Relaxed structures from a DFT study of an N vacancy in a stack of monoclinic HfO2(010) between TiN(001) electrodes with 3.7 more O per nm²

They can include metastable forms and reference structures, such as a clean host or a free molecule. Learned potentials proposed many of the starting structures, and made any amorphous part.

A periodic cell (Hf56N59O120Ti60), relaxed in r2SCAN:
295
Lattice="10.59 0 0 3.6134 10.0883 0 -0.6001 1.0899 30.2853" pbc="T T T"
Ti 6.731 0.849 0.001
Ti 4.934 3.277 0.003
N 8.733 0.372 0.061
N 4.652 1.227 0.11
N 11.119 2.076 0.112
N 7.001 2.907 0.108
N 2.909 3.767 0.075
N 9.373 4.557 0.139
N 11.775 6.228 0.083
N 7.636 7.108 0.097
N 3.499 7.988 0.073
N 9.995 8.766 0.145
N 5.887 9.676 0.099
N 5.283 5.45 0.167
N 6.701 0.808 2.133
N 2.583 1.657 2.128
N 9.064 2.483 2.136
N 4.949 3.327 2.13
N 11.436 4.165 2.136
N 3.213 5.862 2.128
N 9.689 6.671 2.127
N 5.575 7.555 2.112
N 12.048 8.361 2.12
N 7.945 9.216 2.147
N 3.824 10.065 2.119
Ti 8.754 0.374 2.173
Ti 4.646 1.211 2.19
Ti 11.112 2.079 2.17
Ti 7.01 2.922 2.197
Ti 2.89 3.759 2.182
Ti 9.378 4.574 2.2
N 7.319 5.008 2.159
Ti 5.277 5.446 2.204
Ti 11.746 6.251 2.19
Ti 7.632 7.108 2.202
Ti 3.515 7.977 2.185
Ti 9.993 8.777 2.2
Ti 5.882 9.656 2.181
Ti 5.572 7.552 4.241
N 8.751 0.384 4.275
Ti 6.696 0.807 4.285
N 4.638 1.228 4.279
Ti 2.58 1.657 4.285
N 11.118 2.071 4.292
Ti 9.064 2.481 4.29
N 7.007 2.907 4.302
Ti 4.952 3.322 4.262
N 2.898 3.754 4.269
Ti 11.435 4.167 4.322
N 9.374 4.585 4.301
Ti 7.314 4.996 4.313
N 5.261 5.437 4.277
Ti 3.209 5.865 4.28
N 11.741 6.271 4.282
Ti 9.685 6.684 4.273
N 7.626 7.114 4.273
N 3.518 7.965 4.267
Ti 12.048 8.374 4.258
N 9.995 8.793 4.28
Ti 7.941 9.225 4.296
N 5.883 9.643 4.269
Ti 3.826 10.068 4.301
Ti 2.892 3.763 6.349
Ti 5.27 5.435 6.339
Ti 7.612 7.114 6.337
Ti 3.523 7.977 6.344
Ti 9.993 8.78 6.348
Ti 5.885 9.636 6.35
Ti 8.759 0.394 6.366
N 6.689 0.8 6.436
Ti 4.62 1.238 6.363
N 2.574 1.658 6.442
Ti 11.119 2.084 6.411
Ti 7.011 2.894 6.404
N 4.952 3.327 6.411
N 11.429 4.185 6.448
Ti 9.368 4.581 6.357
N 3.204 5.875 6.421
Ti 11.731 6.281 6.375
N 9.676 6.687 6.42
N 5.571 7.539 6.391
N 12.048 8.376 6.427
N 7.94 9.219 6.426
N 3.829 10.069 6.433
N 9.064 2.487 6.462
N 7.318 4.992 6.451
N 8.756 0.372 8.443
N 2.91 3.772 8.432
N 5.26 5.451 8.447
N 7.611 7.088 8.388
N 3.525 7.986 8.423
N 4.625 1.222 8.468
N 7.024 2.865 8.496
N 11.689 6.298 8.46
N 9.98 8.764 8.482
N 5.887 9.649 8.451
Ti 6.662 0.786 8.576
Ti 2.57 1.619 8.574
N 0.523 2.132 8.632
Ti 9.067 2.303 8.634
Ti 4.875 3.309 8.647
Ti 11.615 4.219 8.573
Ti 7.17 5.021 8.584
Ti 3.254 5.967 8.574
Ti 9.642 6.809 8.554
Ti 5.653 7.538 8.63
Ti 7.921 9.243 8.568
Ti 3.84 9.99 8.576
Ti 12.025 8.364 8.686
O 7.378 4.57 10.436
O 9.287 6.639 10.421
O 5.788 7.583 10.434
O 4.879 3.293 10.458
O 11.755 4.333 10.515
O 3.217 6.353 10.46
O 8.145 9.296 10.512
O 3.601 9.858 10.541
O 6.955 0.801 10.566
O 2.356 1.561 10.624
O 9.204 2.266 10.594
O 11.753 8.536 10.595
Hf 0.608 2.505 11.208
Hf 6.524 2.711 11.343
Hf 9.8 8.37 11.418
Hf 4.216 8.033 11.489
Hf 12.416 10.408 11.647
Hf 7.135 10.51 11.894
Hf 2.579 5.208 11.992
Hf 8.117 5.627 11.97
O 5.16 1.487 12.468
O 10.395 1.414 12.691
O 5.636 9.136 12.749
O 4.154 6.505 12.781
O 9.602 6.798 12.802
O 1.185 3.852 12.945
O 6.575 4.082 12.912
O 10.99 9.243 12.926
O 7.731 1.676 13
O 9.135 4.261 13.004
O 2.966 9.041 12.963
O 8.353 9.147 13.046
O 3.795 4.058 13.098
O 12.202 6.465 13.195
O 6.885 6.592 13.183
O 2.549 1.418 13.385
Hf 5.27 5.362 13.989
Hf 10.594 5.405 14.007
Hf 4.448 10.418 14.027
Hf 9.729 10.518 13.996
Hf 7.928 3.215 14.431
Hf 7.061 8.194 14.447
Hf 12.337 8.191 14.447
Hf 2.597 3.127 14.504
O 6.211 2.127 15.112
O 0.9 2.031 15.213
O 5.385 7.102 15.163
O 10.705 7.106 15.209
O 9.347 4.528 15.52
O 3.189 9.546 15.494
O 5.855 9.554 15.538
O 8.507 9.607 15.518
O 11.142 9.602 15.528
O 1.383 4.538 15.554
O 4.062 4.529 15.559
O 6.712 4.554 15.553
O 3.566 2.072 15.943
O 8.833 2.063 15.857
O 2.723 7.098 15.865
O 8.023 7.126 15.863
Hf 5.272 3.147 16.615
Hf 10.545 3.135 16.602
Hf 4.42 8.161 16.589
Hf 9.719 8.203 16.589
Hf 2.665 5.403 17.038
Hf 7.962 5.421 17.043
Hf 7.126 10.443 17.041
Hf 12.408 10.457 17.035
O 5.233 1.42 17.732
O 10.491 1.427 17.742
O 4.365 6.471 17.746
O 9.66 6.483 17.736
O 1.229 4.017 18.08
O 6.528 4.03 18.088
O 3.033 9.059 18.142
O 5.683 9.062 18.071
O 10.983 9.074 18.068
O 3.881 4.015 18.167
O 9.165 4.026 18.155
O 8.335 9.058 18.154
O 2.574 1.417 18.512
O 7.866 1.435 18.502
O 1.723 6.47 18.497
O 7.016 6.478 18.495
Hf 5.302 5.407 19.198
Hf 10.596 5.411 19.188
Hf 4.462 10.447 19.184
Hf 9.765 10.454 19.197
Hf 2.598 3.143 19.625
Hf 7.895 3.155 19.634
Hf 7.055 8.197 19.621
Hf 12.352 8.19 19.622
O 0.884 2.075 20.326
O 6.179 2.085 20.332
O 5.345 7.122 20.329
O 10.634 7.128 20.32
O 1.375 4.525 20.747
O 4.028 4.54 20.674
O 9.326 4.542 20.675
O 3.19 9.581 20.662
O 5.831 9.574 20.735
O 8.48 9.59 20.665
O 11.132 9.578 20.739
O 6.674 4.534 20.762
O 3.528 2.089 21.093
O 8.847 2.087 21.073
O 2.7 7.118 21.071
O 7.996 7.129 21.074
Hf 10.539 3.143 21.779
Hf 5.232 3.157 21.788
Hf 4.393 8.187 21.768
Hf 9.695 8.192 21.777
Hf 2.634 5.402 22.218
Hf 7.938 5.44 22.226
Hf 7.084 10.455 22.212
Hf 12.394 10.473 22.216
O -0.111 1.456 22.971
O 5.146 1.48 22.968
O 4.321 6.49 22.958
O 9.625 6.507 22.966
O 1.21 3.996 23.29
O 3.84 4.01 23.301
O 6.489 4.033 23.311
O 9.167 4.057 23.323
O 5.648 9.049 23.256
O 3.003 9.074 23.286
O 8.301 9.079 23.263
O 10.964 9.069 23.263
O 7.808 1.502 23.593
O 1.636 6.489 23.594
O 6.96 6.495 23.641
O 2.505 1.401 23.683
Hf 9.775 10.461 24.321
Hf 5.28 5.421 24.368
Hf 10.602 5.401 24.382
Hf 4.428 10.386 24.378
Hf 2.615 3.094 24.806
Hf 7.929 3.205 24.797
Hf 7.1 8.224 24.816
Hf 12.378 8.168 24.801
O 5.487 7.007 25.642
O 10.771 7.102 25.642
O 6.411 1.941 25.696
O 8.584 9.525 25.733
O 1.05 1.814 25.827
O 3.998 4.459 25.773
O 3.25 9.322 25.797
O 11.204 9.68 25.838
O 1.352 4.341 25.896
O 9.361 4.57 25.864
O 5.816 9.511 25.86
O 9.036 2.095 26.045
O 2.786 6.795 25.989
O 8.211 7.078 26.026
O 6.69 4.448 26.055
O 3.651 2.023 26.29
Hf 9.778 8.353 26.833
Hf 5.218 3.138 26.948
Hf 4.261 7.984 26.861
Hf 10.495 3.149 27.198
Hf 7.942 1.046 27.403
Hf 2.54 5.256 27.388
Hf 8.112 5.581 27.357
Hf 5.926 10.884 27.398
O 9.874 1.273 28.249
O 11.187 5.061 28.221
O 6.334 2.025 28.285
O 1.708 2.605 28.263
O 8.712 3.777 28.282
O 4.145 4.284 28.316
O 5.019 9.113 28.338
O 11.072 9.361 28.302
O 6.512 6.037 28.377
O 3.063 6.972 28.37
O 9.103 7.238 28.369
O 7.52 10.353 28.387
Ti 10.936 5.276 30.118
Ti 6.611 6.117 30.191
Ti 7.453 10.288 30.193
Ti 3.134 11.133 30.16
Ti 1.949 2.685 30.264
Ti 8.489 3.65 30.263
Ti 2.675 7.007 30.266
Ti 9.05 7.68 30.27
Ti 5.016 8.722 30.258
Ti 11.393 9.381 30.254
